Relaxed structures: F-43m SiGe(110) on R-3c LaAlO3(10-14)

2 cells of SiGe(110) on 1 of LaAlO3(10-14), with [001] along [1-210]; the film is strained by −3.3% and −3.4% in the plane and +2.3% along its normal. The learned potential PET-MAD placed the film on the substrate, for up to three pairs of terminations. DFT then relaxed up to 6 Å on each side of the interface, with the rest of the substrate held and the rest of the film rigid, and the same atoms of each slab alone.

The strained slab of F-43m SiGe(110) alone (Ge24H4Si24), relaxed in r2SCAN+rVV10:
52
Lattice="5.3496 0 0 0 7.5583 0 0 0 38.4" pbc="T T F"
Ge 1.532 1.888 7.418
Ge 1.532 5.667 7.417
Si 2.728 3.778 8.239
Si 2.728 7.557 8.239
Si 0.573 1.884 9.7
Si 0.573 5.663 9.7
Ge 4.5 3.773 9.801
Ge 4.5 7.552 9.801
Ge 1.811 1.883 11.761
Si 3.208 3.773 11.814
Ge 1.811 5.662 11.761
Si 3.208 7.552 11.815
Si 0.544 1.882 13.792
Ge 4.51 3.772 13.793
Si 0.544 5.661 13.792
Ge 4.51 7.551 13.793
Ge 1.835 1.882 15.793
Si 3.219 3.771 15.793
Ge 1.835 5.661 15.793
Si 3.219 7.551 15.793
Si 0.544 1.882 17.793
Ge 4.51 3.772 17.794
Si 0.544 5.661 17.793
Ge 4.51 7.551 17.794
Ge 1.835 1.882 19.794
Si 3.219 3.771 19.794
Ge 1.835 5.661 19.794
Si 3.219 7.551 19.794
Si 0.544 1.882 21.794
Ge 4.51 3.772 21.795
Si 0.544 5.661 21.794
Ge 4.51 7.551 21.795
Ge 1.835 1.882 23.795
Si 3.219 3.771 23.795
Ge 1.835 5.661 23.795
Si 3.219 7.551 23.795
Si 0.544 1.884 25.791
Ge 4.509 3.772 25.789
Si 0.544 5.663 25.791
Ge 4.509 7.551 25.789
Ge 1.832 1.885 27.787
Si 3.225 3.775 27.79
Ge 1.832 5.664 27.787
Si 3.225 7.554 27.79
Si 0.547 1.888 29.785
Ge 4.523 3.777 29.774
Si 0.547 5.667 29.785
Ge 4.523 7.557 29.774
H 1.485 1.889 30.944
H 1.485 5.668 30.944
H 3.571 0.001 30.979
H 3.571 3.78 30.979

The interface (Al14Ge24H4La14O42Si24), relaxed in r2SCAN+rVV10:
122
Lattice="5.3496 0 0 0 7.5583 0 0 0 56" pbc="T T F"
O 1.676 3.75 6.548
O 3.669 7.53 6.55
O 0.037 1.844 7.521
La 2.666 1.843 7.498
La 2.683 5.625 7.497
O 5.315 5.625 7.519
Al 0.211 3.741 7.639
Al 5.137 7.52 7.64
O 3.907 3.704 8.649
O 1.441 7.483 8.653
O 4.159 0.001 9.149
O 1.188 3.781 9.148
O 2.598 1.855 10.226
Al 2.676 3.744 10.231
O 2.753 5.633 10.226
Al 2.672 7.523 10.232
La 0.007 1.851 10.252
La 5.341 5.63 10.252
O 4.128 3.674 11.445
O 1.222 7.453 11.446
O 3.88 0.045 11.713
O 1.469 3.824 11.713
O 0.15 1.861 12.907
La 2.675 1.861 12.907
Al 0 3.75 12.907
La 2.675 5.64 12.907
O 5.199 5.64 12.907
Al 0 7.53 12.907
O 3.937 3.647 14.167
O 1.413 7.427 14.167
O 4.087 0.081 14.317
O 1.262 3.861 14.317
La 0 1.868 15.577
O 2.524 1.868 15.577
Al 2.675 3.758 15.577
La 0 5.647 15.577
O 2.825 5.647 15.577
Al 2.675 7.537 15.577
O 4.087 3.655 16.836
O 1.262 7.434 16.836
O 3.937 0.089 16.986
O 1.413 3.868 16.986
O 0.15 1.875 18.246
La 2.675 1.875 18.246
Al 0 3.765 18.246
La 2.675 5.654 18.246
O 5.199 5.654 18.246
Al 0 7.544 18.246
O 3.908 3.672 19.476
O 1.444 7.472 19.47
O 4.119 0.078 19.707
O 1.232 3.842 19.709
La 0.003 1.885 20.901
O 2.577 1.882 20.945
Al 2.685 3.785 20.931
O 2.78 5.663 20.893
La 5.344 5.665 20.912
Al 2.665 7.539 20.924
O 4.118 3.731 22.106
O 1.23 7.474 22.093
O 3.859 0.059 22.477
O 1.506 3.83 22.479
O 0.076 1.895 23.426
O 5.274 5.657 23.426
Al 5.287 3.78 23.486
Al 0.084 7.549 23.507
La 2.653 1.89 23.586
La 2.694 5.708 23.731
O 1.48 0.175 24.73
O 3.962 3.518 24.819
Ge 0.956 4.87 26.206
Si 4.498 6.515 26.203
Si 4.823 3.078 26.254
Ge 0.527 0.845 26.354
Si 2.042 0.965 28.229
Ge 3.429 2.866 28.208
Si 2.024 4.746 28.298
Ge 3.412 6.623 28.302
Ge 0.753 0.985 30.245
Si 4.691 2.847 30.241
Ge 0.724 4.733 30.271
Si 4.723 6.651 30.268
Si 2.032 0.968 32.251
Ge 3.416 2.857 32.251
Si 2.032 4.747 32.251
Ge 3.416 6.636 32.251
Ge 0.741 0.968 34.252
Si 4.707 2.857 34.251
Ge 0.741 4.747 34.252
Si 4.707 6.636 34.251
Si 2.032 0.968 36.252
Ge 3.416 2.857 36.252
Si 2.032 4.747 36.252
Ge 3.416 6.636 36.252
Ge 0.741 0.968 38.253
Si 4.707 2.857 38.252
Ge 0.741 4.747 38.253
Si 4.707 6.636 38.252
Si 2.032 0.968 40.253
Ge 3.416 2.857 40.253
Si 2.032 4.747 40.253
Ge 3.416 6.636 40.253
Ge 0.741 0.968 42.254
Si 4.707 2.857 42.253
Ge 0.741 4.747 42.254
Si 4.707 6.636 42.253
Si 2.033 0.969 44.25
Ge 3.417 2.858 44.247
Si 2.033 4.748 44.25
Ge 3.417 6.637 44.247
Ge 0.745 0.97 46.245
Si 4.701 2.86 46.249
Ge 0.745 4.75 46.245
Si 4.701 6.639 46.249
Si 2.029 0.974 48.243
Ge 3.403 2.863 48.232
Si 2.029 4.753 48.243
Ge 3.403 6.642 48.232
H 1.091 0.975 49.403
H 4.355 2.866 49.438
H 1.091 4.754 49.403
H 4.355 6.645 49.438

The interface (Al14Ge24H4La14O42Si24), relaxed in r2SCAN+rVV10:
122
Lattice="5.3496 0 0 0 7.5583 0 0 0 56" pbc="T T F"
O 3.652 3.746 6.543
O 1.693 7.523 6.54
O 0.055 1.879 7.504
La 2.665 1.887 7.507
La 2.684 5.663 7.507
O 5.296 5.656 7.506
Al 5.129 3.759 7.628
Al 0.22 7.539 7.627
O 3.93 0.034 8.685
O 1.417 3.813 8.69
O 4.14 3.696 9.117
O 1.208 7.476 9.116
O 2.571 1.865 10.234
Al 2.689 3.753 10.24
O 2.78 5.645 10.232
Al 2.66 7.532 10.239
La 0.002 1.863 10.256
La 5.347 5.641 10.257
O 4.055 0.058 11.529
O 1.296 3.838 11.531
O 3.959 3.661 11.639
O 1.392 7.439 11.641
O 0.15 1.861 12.914
La 2.675 1.861 12.914
Al 0 3.75 12.914
La 2.675 5.64 12.914
O 5.199 5.64 12.914
Al 0 7.53 12.914
O 3.937 3.647 14.174
O 1.413 7.427 14.174
O 4.087 0.081 14.324
O 1.262 3.861 14.324
La 0 1.868 15.584
O 2.524 1.868 15.584
Al 2.675 3.758 15.584
La 0 5.647 15.584
O 2.825 5.647 15.584
Al 2.675 7.537 15.584
O 4.087 3.655 16.844
O 1.262 7.434 16.844
O 3.937 0.089 16.994
O 1.413 3.868 16.994
O 0.15 1.875 18.254
La 2.675 1.875 18.254
Al 0 3.765 18.254
La 2.675 5.654 18.254
O 5.199 5.654 18.254
Al 0 7.544 18.254
O 4.007 0.095 19.58
O 4.027 3.663 19.619
O 1.346 3.849 19.574
O 1.325 7.46 19.619
O 2.561 1.873 20.949
La 5.347 1.878 20.91
Al 2.651 3.776 20.928
O 2.798 5.649 20.893
La 0 5.658 20.925
Al 2.7 7.529 20.935
O 4.066 0.03 22.172
O 1.278 3.861 22.159
O 3.904 3.685 22.431
O 1.455 7.476 22.426
O 0.088 1.861 23.436
O 5.263 5.658 23.438
Al 0.092 3.766 23.529
Al 5.276 7.537 23.506
La 2.651 1.867 23.578
La 2.693 5.606 23.721
O 3.956 0.257 24.843
O 1.487 3.573 24.758
Si 4.499 4.796 26.203
Ge 0.954 6.452 26.204
Si 4.822 0.688 26.271
Ge 0.535 2.914 26.37
Ge 3.429 0.892 28.222
Si 2.045 2.794 28.243
Ge 3.414 4.695 28.305
Si 2.024 6.571 28.299
Si 4.693 0.91 30.252
Ge 0.753 2.775 30.255
Si 4.723 4.668 30.274
Ge 0.727 6.582 30.276
Ge 3.416 0.9 32.259
Si 2.033 2.79 32.259
Ge 3.416 4.679 32.259
Si 2.033 6.569 32.259
Si 4.708 0.9 34.259
Ge 0.742 2.79 34.26
Si 4.708 4.679 34.259
Ge 0.742 6.569 34.26
Ge 3.416 0.9 36.26
Si 2.033 2.79 36.26
Ge 3.416 4.679 36.26
Si 2.033 6.569 36.26
Si 4.708 0.9 38.26
Ge 0.742 2.79 38.261
Si 4.708 4.679 38.26
Ge 0.742 6.569 38.261
Ge 3.416 0.9 40.261
Si 2.033 2.79 40.261
Ge 3.416 4.679 40.261
Si 2.033 6.569 40.261
Si 4.708 0.9 42.261
Ge 0.742 2.79 42.262
Si 4.708 4.679 42.261
Ge 0.742 6.569 42.262
Ge 3.418 0.901 44.255
Si 2.033 2.792 44.258
Ge 3.418 4.68 44.255
Si 2.033 6.571 44.258
Si 4.702 0.903 46.257
Ge 0.745 2.793 46.253
Si 4.702 4.683 46.257
Ge 0.745 6.572 46.253
Ge 3.404 0.906 48.24
Ge 3.404 4.685 48.24
Si 2.03 2.796 48.251
Si 2.03 6.575 48.251
H 4.355 0.909 49.446
H 1.092 2.797 49.411
H 4.355 4.688 49.446
H 1.092 6.576 49.411
